Relaxed structures: I4/mmm Sr4As2O(101) on P42/mnm TiO2(100)

2 cells of Sr4As2O(101) on 6 of TiO2(100), with [1-1-1] along [001]; the film is strained by +1.3% and −2.4% in the plane and +0.4% along its normal. The learned potential PET-MAD placed the film on the substrate, for up to three pairs of terminations. DFT then relaxed up to 6 Å on each side of the interface, with the rest of the substrate held and the rest of the film rigid, and the same atoms of each slab alone.

The interface (20 As, 106 O, 40 Sr and 48 Ti atoms), relaxed in r2SCAN+rVV10:
214
Lattice="-8.8722 0 0 -2.9574 -9.175 0 0 0 56" pbc="T T F"
O -8.874 -7.46 7.299
O -5.917 -7.46 7.299
O -2.959 -7.46 7.299
O -8.874 -2.873 7.299
O -5.917 -2.873 7.299
O -2.959 -2.873 7.299
Ti -10.354 -6.964 8.274
Ti -7.397 -6.964 8.274
Ti -4.44 -6.964 8.274
Ti -7.397 -2.377 8.274
Ti -4.44 -2.377 8.274
Ti -1.482 -2.377 8.274
O -8.87 -5.762 9.056
O -5.912 -5.762 9.056
O -2.955 -5.762 9.056
O -8.87 -1.175 9.056
O -5.912 -1.175 9.056
O -2.955 -1.175 9.056
O -10.35 -8.17 9.642
O -7.392 -8.17 9.642
O -4.435 -8.17 9.642
O -7.393 -3.583 9.642
O -4.435 -3.583 9.642
O -1.478 -3.583 9.642
Ti -8.882 -4.62 10.515
Ti -5.925 -4.62 10.515
Ti -2.967 -4.62 10.515
Ti -5.924 -0.033 10.515
Ti -2.967 -0.033 10.515
Ti -0.01 -0.033 10.515
O -10.352 -5.435 11.41
O -7.394 -5.435 11.41
O -4.437 -5.435 11.41
O -7.394 -0.848 11.41
O -4.437 -0.848 11.41
O -1.479 -0.848 11.41
O -8.872 -7.725 11.924
O -5.914 -7.725 11.924
O -2.957 -7.725 11.924
O -8.872 -3.138 11.924
O -5.914 -3.138 11.924
O -2.957 -3.138 11.924
Ti -10.351 -6.881 12.829
Ti -7.394 -6.881 12.829
Ti -4.436 -6.881 12.829
Ti -7.394 -2.294 12.829
Ti -4.436 -2.294 12.829
Ti -1.479 -2.294 12.829
O -8.872 -5.983 13.727
O -5.915 -5.983 13.727
O -2.957 -5.983 13.727
O -8.872 -1.396 13.727
O -5.915 -1.396 13.727
O -2.957 -1.396 13.727
O -10.351 -8.277 14.225
O -7.394 -8.277 14.225
O -4.436 -8.277 14.225
O -7.394 -3.689 14.225
O -4.436 -3.689 14.225
O -1.479 -3.689 14.225
Ti -8.872 -4.588 15.123
Ti -5.915 -4.588 15.123
Ti -2.957 -4.588 15.123
Ti -5.915 0 15.123
Ti -2.957 0 15.123
Ti 0 0 15.123
O -10.351 -5.485 16.021
O -7.394 -5.485 16.021
O -4.436 -5.485 16.021
O -7.394 -0.898 16.021
O -4.436 -0.898 16.021
O -1.479 -0.898 16.021
O -8.872 -7.779 16.518
O -5.915 -7.779 16.518
O -2.957 -7.779 16.518
O -8.872 -3.192 16.518
O -5.915 -3.192 16.518
O -2.957 -3.192 16.518
Ti -10.351 -6.881 17.416
Ti -7.394 -6.881 17.416
Ti -4.436 -6.881 17.416
Ti -7.394 -2.294 17.416
Ti -4.436 -2.294 17.416
Ti -1.479 -2.294 17.416
O -8.872 -5.983 18.314
O -5.915 -5.983 18.314
O -2.957 -5.983 18.314
O -8.872 -1.396 18.314
O -5.915 -1.396 18.314
O -2.957 -1.396 18.314
O -10.351 -8.277 18.812
O -7.394 -8.277 18.812
O -4.436 -8.277 18.812
O -7.394 -3.689 18.812
O -4.436 -3.689 18.812
O -1.479 -3.689 18.812
Ti -8.872 -4.588 19.71
Ti -5.915 -4.588 19.71
Ti -2.957 -4.588 19.71
Ti -5.915 0 19.71
Ti -2.957 0 19.71
Ti 0 0 19.71
O -10.347 -5.476 20.586
O -7.39 -5.469 20.593
O -4.439 -5.466 20.595
O -7.395 -0.888 20.615
O -4.431 -0.902 20.585
O -1.476 -0.895 20.615
O -5.924 -7.789 21.148
O -2.953 -7.784 21.128
O -8.858 -7.786 21.163
O -8.866 -3.191 21.201
O -5.932 -3.194 21.181
O -2.929 -3.203 21.194
Ti -4.433 -6.965 21.896
Ti -7.474 -6.771 22.047
Ti -4.439 -2.317 21.988
Ti -1.454 -2.301 22.037
Ti -10.278 -6.837 22.061
Ti -7.397 -2.3 22.064
O -8.887 -5.891 22.837
O -2.944 -5.867 22.8
O -5.916 -5.837 22.821
O -5.878 -1.231 22.843
O -8.882 -1.243 22.923
O -2.951 -1.225 22.864
O -4.413 -8.004 23.503
O -4.435 -3.408 23.523
O -10.362 -8.088 23.556
O -7.366 -8.01 23.572
O -7.396 -3.395 23.622
O -1.5 -3.326 23.666
Ti -5.894 -9.11 24.108
Ti -2.924 -4.651 24.116
Ti -5.96 -4.644 24.166
Ti -5.872 -0.045 24.218
Ti -8.775 -0.068 24.329
Ti -8.902 -4.212 24.874
O -4.439 -5.226 25.116
O -7.343 -5.302 25.224
O -10.456 -5.194 25.232
O -7.295 -0.806 25.158
O -4.401 -0.677 25.253
O -1.514 -0.365 25.341
Sr -2.736 -2.049 26.693
Sr -4.185 -6.918 26.772
As -8.817 -3.175 27.152
Sr -6.161 -1.348 27.361
As -10.344 -7.715 27.497
Sr -7.648 -6.16 27.498
As -4.617 -4.208 28.486
As -6.087 -8.82 28.598
Sr -1.756 -5.1 29.384
Sr -0.233 -0.446 29.467
Sr -7.271 -3.563 29.948
O -8.107 -5.82 29.972
O -6.664 -1.245 29.959
Sr -8.75 -8.168 30.068
Sr -5.482 -6.529 30.826
Sr -4.007 -1.987 30.79
As -2.606 -7.331 31.833
As -1.11 -2.75 31.782
Sr -8.689 -5.665 32.363
Sr -7.21 -1.078 32.363
As -7.401 -8.56 32.989
As -5.922 -3.973 32.989
Sr -3.062 -4.737 33.886
Sr -1.583 -0.149 33.886
Sr -10.087 -7.773 34.69
O -9.35 -5.477 34.69
Sr -8.608 -3.185 34.69
O -7.871 -0.89 34.69
Sr -6.761 -6.215 35.494
Sr -5.282 -1.628 35.494
As -3.9 -6.986 36.394
As -2.421 -2.399 36.394
Sr -10.006 -5.294 37.019
Sr -8.527 -0.707 37.019
As -8.718 -8.189 37.644
As -7.239 -3.601 37.644
Sr -5.858 -8.953 38.541
Sr -4.379 -4.365 38.541
Sr -2.532 -7.401 39.346
O -1.795 -5.106 39.346
Sr -1.053 -2.814 39.346
O -0.316 -0.518 39.346
Sr -8.078 -5.844 40.15
Sr -6.599 -1.256 40.15
As -5.217 -6.615 41.05
As -3.739 -2.027 41.05
Sr -2.451 -4.923 41.674
Sr -0.972 -0.335 41.674
As -10.035 -7.817 42.3
As -8.556 -3.23 42.3
Sr -7.175 -8.582 43.197
Sr -5.696 -3.994 43.197
Sr -3.895 -7.017 43.984
O -3.188 -4.715 43.976
Sr -2.417 -2.43 43.984
O -1.709 -0.128 43.976
Sr -9.414 -5.459 44.725
Sr -7.936 -0.872 44.725
As -6.527 -6.239 45.694
As -5.048 -1.651 45.694
Sr -3.595 -4.603 46.411
Sr -2.116 -0.016 46.411
As -2.462 -7.494 46.785
As -0.983 -2.906 46.785
Sr -8.355 -8.187 47.42
Sr -6.876 -3.6 47.42
O -6.313 -8.828 48.499
O -4.834 -4.241 48.499
Sr -4.973 -6.712 48.69
Sr -3.495 -2.125 48.69

The strained slab of I4/mmm Sr4As2O(101) alone (20 As, 10 O and 40 Sr atoms), relaxed in r2SCAN+rVV10:
70
Lattice="-8.8722 0 0 -2.9574 -9.175 0 0 0 35.84" pbc="T T F"
Sr -4.117 -6.955 6.981
Sr -2.638 -2.368 6.981
As -10.317 -7.697 7.675
Sr -7.732 -5.998 7.697
As -8.838 -3.109 7.675
Sr -6.252 -1.411 7.696
As -6.115 -8.873 8.457
As -4.636 -4.285 8.457
Sr -1.767 -5.115 9.638
Sr -0.287 -0.527 9.637
Sr -8.734 -8.184 10.229
O -7.965 -5.896 10.174
Sr -7.255 -3.597 10.23
O -6.485 -1.308 10.174
Sr -5.499 -6.604 11.006
Sr -4.02 -2.015 11.004
As -2.59 -7.368 11.998
As -1.111 -2.781 11.998
Sr -8.648 -5.702 12.553
Sr -7.17 -1.114 12.553
As -7.36 -8.597 13.178
As -5.881 -4.009 13.178
Sr -3.021 -4.773 14.076
Sr -1.543 -0.186 14.076
Sr -10.046 -7.809 14.88
O -9.309 -5.513 14.88
Sr -8.568 -3.222 14.88
O -7.83 -0.926 14.88
Sr -6.72 -6.252 15.684
Sr -5.242 -1.664 15.684
As -3.86 -7.023 16.584
As -2.381 -2.435 16.584
Sr -9.965 -5.33 17.208
Sr -8.487 -0.743 17.208
As -8.677 -8.225 17.834
As -7.198 -3.638 17.834
Sr -5.817 -8.989 18.731
Sr -4.338 -4.402 18.731
Sr -2.491 -7.438 19.535
O -1.754 -5.142 19.535
Sr -1.012 -2.85 19.535
O -0.275 -0.554 19.535
Sr -8.037 -5.88 20.34
Sr -6.559 -1.293 20.34
As -5.177 -6.651 21.239
As -3.698 -2.064 21.239
Sr -2.41 -4.959 21.864
Sr -0.931 -0.371 21.864
As -9.994 -7.854 22.489
As -8.515 -3.266 22.489
Sr -7.134 -8.618 23.387
Sr -5.655 -4.03 23.387
Sr -3.855 -7.053 24.174
O -3.148 -4.752 24.166
Sr -2.376 -2.466 24.174
O -1.669 -0.164 24.166
Sr -9.374 -5.496 24.915
Sr -7.895 -0.908 24.915
As -6.487 -6.275 25.884
As -5.008 -1.688 25.884
Sr -3.554 -4.64 26.601
Sr -2.075 -0.052 26.601
As -11.293 -7.53 26.974
As -9.815 -2.943 26.974
Sr -8.314 -8.224 27.609
Sr -6.836 -3.636 27.609
O -6.272 -8.865 28.689
O -4.793 -4.277 28.689
Sr -4.933 -6.748 28.88
Sr -3.454 -2.161 28.88

The interface (20 As, 106 O, 40 Sr and 48 Ti atoms), relaxed in r2SCAN+rVV10:
214
Lattice="-8.8722 0 0 -2.9574 -9.175 0 0 0 56" pbc="T T F"
O -8.874 -7.46 6.897
O -5.917 -7.46 6.897
O -2.959 -7.46 6.897
O -8.874 -2.873 6.897
O -5.917 -2.873 6.897
O -2.959 -2.873 6.897
Ti -10.354 -6.964 7.872
Ti -7.397 -6.964 7.872
Ti -4.44 -6.964 7.872
Ti -7.397 -2.377 7.872
Ti -4.44 -2.377 7.872
Ti -1.482 -2.377 7.872
O -8.87 -5.762 8.654
O -5.912 -5.762 8.654
O -2.955 -5.762 8.654
O -8.87 -1.175 8.654
O -5.912 -1.175 8.654
O -2.955 -1.175 8.654
O -10.35 -8.17 9.241
O -7.392 -8.17 9.241
O -4.435 -8.17 9.241
O -7.393 -3.583 9.241
O -4.435 -3.583 9.241
O -1.478 -3.583 9.241
Ti -8.882 -4.62 10.114
Ti -5.925 -4.62 10.114
Ti -2.967 -4.62 10.114
Ti -5.924 -0.033 10.114
Ti -2.967 -0.033 10.114
Ti -0.01 -0.033 10.114
O -10.352 -5.435 11.009
O -7.394 -5.435 11.009
O -4.437 -5.435 11.009
O -7.394 -0.848 11.009
O -4.437 -0.848 11.009
O -1.479 -0.848 11.009
O -8.872 -7.725 11.523
O -5.914 -7.725 11.523
O -2.957 -7.725 11.523
O -8.872 -3.138 11.523
O -5.914 -3.138 11.523
O -2.957 -3.138 11.523
Ti -10.351 -6.881 12.428
Ti -7.394 -6.881 12.428
Ti -4.436 -6.881 12.428
Ti -7.394 -2.294 12.428
Ti -4.436 -2.294 12.428
Ti -1.479 -2.294 12.428
O -8.872 -5.983 13.325
O -5.915 -5.983 13.325
O -2.957 -5.983 13.325
O -8.872 -1.396 13.325
O -5.915 -1.396 13.325
O -2.957 -1.396 13.325
O -10.351 -8.277 13.823
O -7.394 -8.277 13.823
O -4.436 -8.277 13.823
O -7.394 -3.689 13.823
O -4.436 -3.689 13.823
O -1.479 -3.689 13.823
Ti -8.872 -4.588 14.721
Ti -5.915 -4.588 14.721
Ti -2.957 -4.588 14.721
Ti -5.915 0 14.721
Ti -2.957 0 14.721
Ti 0 0 14.721
O -10.351 -5.485 15.619
O -7.394 -5.485 15.619
O -4.436 -5.485 15.619
O -7.394 -0.898 15.619
O -4.436 -0.898 15.619
O -1.479 -0.898 15.619
O -8.872 -7.779 16.117
O -5.915 -7.779 16.117
O -2.957 -7.779 16.117
O -8.872 -3.192 16.117
O -5.915 -3.192 16.117
O -2.957 -3.192 16.117
Ti -10.351 -6.881 17.015
Ti -7.394 -6.881 17.015
Ti -4.436 -6.881 17.015
Ti -7.394 -2.294 17.015
Ti -4.436 -2.294 17.015
Ti -1.479 -2.294 17.015
O -8.872 -5.983 17.913
O -5.915 -5.983 17.913
O -2.957 -5.983 17.913
O -8.872 -1.396 17.913
O -5.915 -1.396 17.913
O -2.957 -1.396 17.913
O -10.351 -8.277 18.411
O -7.394 -8.277 18.411
O -4.436 -8.277 18.411
O -7.394 -3.689 18.411
O -4.436 -3.689 18.411
O -1.479 -3.689 18.411
Ti -8.872 -4.588 19.309
Ti -5.915 -4.588 19.309
Ti -2.957 -4.588 19.309
Ti -5.915 0 19.309
Ti -2.957 0 19.309
Ti 0 0 19.309
O -10.346 -5.458 20.227
O -7.399 -5.456 20.24
O -4.436 -5.452 20.225
O -7.402 -0.863 20.232
O -4.431 -0.874 20.223
O -1.476 -0.856 20.239
O -2.959 -7.741 20.728
O -2.952 -3.158 20.747
O -8.858 -7.771 20.776
O -5.93 -7.752 20.756
O -8.877 -3.158 20.753
O -5.917 -3.173 20.754
Ti -10.361 -6.885 21.578
Ti -7.385 -6.861 21.599
Ti -4.436 -6.91 21.624
Ti -7.401 -2.309 21.604
Ti -4.426 -2.307 21.592
Ti -1.481 -2.276 21.62
O -8.891 -5.876 22.52
O -5.899 -5.857 22.523
O -2.959 -5.882 22.522
O -5.922 -1.261 22.46
O -2.946 -1.273 22.542
O -8.88 -1.289 22.596
O -10.397 -8.074 23.088
O -4.42 -8.104 23.082
O -7.389 -3.46 23.116
O -4.434 -3.473 23.112
O -1.493 -3.487 23.084
O -7.365 -8.033 23.164
Ti -8.87 -9.171 23.73
Ti -8.902 -4.627 23.826
Ti -5.891 -4.615 23.846
Ti -2.96 -4.658 23.859
Ti -2.979 -0.058 23.896
Ti -8.864 -0.047 23.918
O -7.406 -5.187 24.821
O -4.488 -0.711 24.777
O -4.435 -5.166 24.908
O -10.356 -5.099 24.9
O -7.314 -0.509 24.913
O -1.503 -0.401 25.036
Sr -5.744 -1.171 26.858
Sr -7.038 -5.799 27.076
O -7.15 -8.237 27.29
O -5.722 -3.592 27.284
Sr -5.041 -9.062 27.876
Sr -3.613 -4.356 28.007
As -9.528 -5.029 29.122
As -8.065 -0.424 29.135
Sr -8.225 -7.992 29.388
Sr -6.781 -3.312 29.392
As -5.391 -6.279 30.022
As -3.918 -1.718 30.046
Sr -2.548 -7.005 30.997
Sr -1.071 -2.419 31.023
Sr -8.001 -5.495 31.799
Sr -6.53 -0.902 31.824
O -8.605 -7.828 31.869
O -7.148 -3.232 31.868
Sr -6.208 -8.507 32.602
Sr -4.729 -3.92 32.602
As -1.868 -4.691 33.502
As -0.389 -0.103 33.502
Sr -9.452 -7.586 34.127
Sr -7.974 -2.998 34.127
As -6.686 -5.893 34.752
As -5.207 -1.306 34.752
Sr -3.826 -6.657 35.649
Sr -2.347 -2.07 35.649
O -10.114 -7.397 36.454
Sr -9.372 -5.106 36.454
O -8.635 -2.81 36.454
Sr -7.893 -0.518 36.454
Sr -7.525 -8.136 37.258
Sr -6.046 -3.548 37.258
As -4.664 -8.907 38.158
As -3.185 -4.319 38.158
Sr -10.77 -7.214 38.782
Sr -9.291 -2.627 38.782
As -8.003 -5.522 39.408
As -6.524 -0.934 39.408
Sr -5.143 -6.286 40.305
Sr -3.664 -1.698 40.305
O -2.558 -7.026 41.109
Sr -1.817 -4.734 41.109
O -1.08 -2.439 41.109
Sr -0.338 -0.147 41.109
Sr -8.842 -7.764 41.913
Sr -7.363 -3.177 41.913
As -5.981 -8.535 42.813
As -4.502 -3.948 42.813
Sr -3.214 -6.843 43.438
Sr -1.736 -2.256 43.438
As -9.32 -5.15 44.063
As -7.841 -0.563 44.063
Sr -6.38 -5.932 45.002
Sr -4.901 -1.345 45.002
Sr -4.63 -8.941 45.765
O -3.94 -6.636 45.821
Sr -3.152 -4.353 45.765
O -2.461 -2.049 45.821
Sr -10.118 -7.418 46.381
Sr -8.639 -2.83 46.381
As -7.252 -8.235 47.541
As -5.774 -3.648 47.541
Sr -4.169 -6.543 48.325
As -1.579 -4.844 48.33
Sr -2.69 -1.955 48.325
As -0.101 -0.257 48.33
Sr -7.778 -5.567 49.049
Sr -6.3 -0.979 49.049

The strained slab of I4/mmm Sr4As2O(101) alone (20 As, 10 O and 40 Sr atoms), relaxed in r2SCAN+rVV10:
70
Lattice="-8.8722 0 0 -2.9574 -9.175 0 0 0 35.84" pbc="T T F"
Sr -6.89 -5.811 6.977
Sr -5.412 -1.223 6.977
O -7.038 -8.281 7.117
O -5.559 -3.694 7.117
Sr -5.01 -8.904 8.255
Sr -3.531 -4.316 8.255
As -9.438 -5.026 8.836
As -7.96 -0.439 8.836
Sr -8.318 -7.908 9.211
Sr -6.839 -3.321 9.211
As -5.373 -6.268 9.943
As -3.894 -1.68 9.943
Sr -2.48 -7.052 10.914
Sr -1.001 -2.465 10.914
O -8.73 -7.792 11.643
Sr -8.011 -5.494 11.639
O -7.251 -3.204 11.643
Sr -6.532 -0.906 11.639
Sr -6.204 -8.512 12.44
Sr -4.725 -3.924 12.44
As -1.865 -4.695 13.339
As -0.386 -0.108 13.339
Sr -9.449 -7.59 13.964
Sr -7.97 -3.003 13.964
As -6.682 -5.897 14.589
As -5.204 -1.31 14.589
Sr -3.822 -6.662 15.487
Sr -2.344 -2.074 15.487
O -10.11 -7.402 16.291
Sr -9.368 -5.11 16.291
O -8.631 -2.814 16.291
Sr -7.89 -0.523 16.291
Sr -7.521 -8.14 17.095
Sr -6.043 -3.553 17.095
As -4.66 -8.911 17.995
As -3.182 -4.324 17.995
Sr -10.766 -7.219 18.619
Sr -9.287 -2.631 18.619
As -7.999 -5.526 19.245
As -6.521 -0.939 19.245
Sr -5.139 -6.29 20.142
Sr -3.661 -1.703 20.142
O -2.555 -7.03 20.946
Sr -1.813 -4.739 20.947
O -1.076 -2.443 20.946
Sr -0.335 -0.151 20.947
Sr -8.838 -7.769 21.751
Sr -7.359 -3.181 21.751
As -5.978 -8.54 22.65
As -4.499 -3.952 22.65
Sr -3.211 -6.847 23.275
Sr -1.732 -2.26 23.275
As -9.316 -5.155 23.901
As -7.838 -0.567 23.901
Sr -6.377 -5.937 24.839
Sr -4.898 -1.349 24.839
Sr -4.627 -8.945 25.602
Sr -3.148 -4.357 25.602
O -3.936 -6.641 25.659
O -2.458 -2.053 25.659
Sr -10.115 -7.422 26.218
Sr -8.636 -2.834 26.218
As -7.249 -8.24 27.378
As -5.77 -3.652 27.378
Sr -4.166 -6.547 28.162
As -1.576 -4.849 28.167
Sr -2.687 -1.96 28.162
As -0.097 -0.261 28.167
Sr -7.775 -5.571 28.887
Sr -6.296 -0.984 28.887
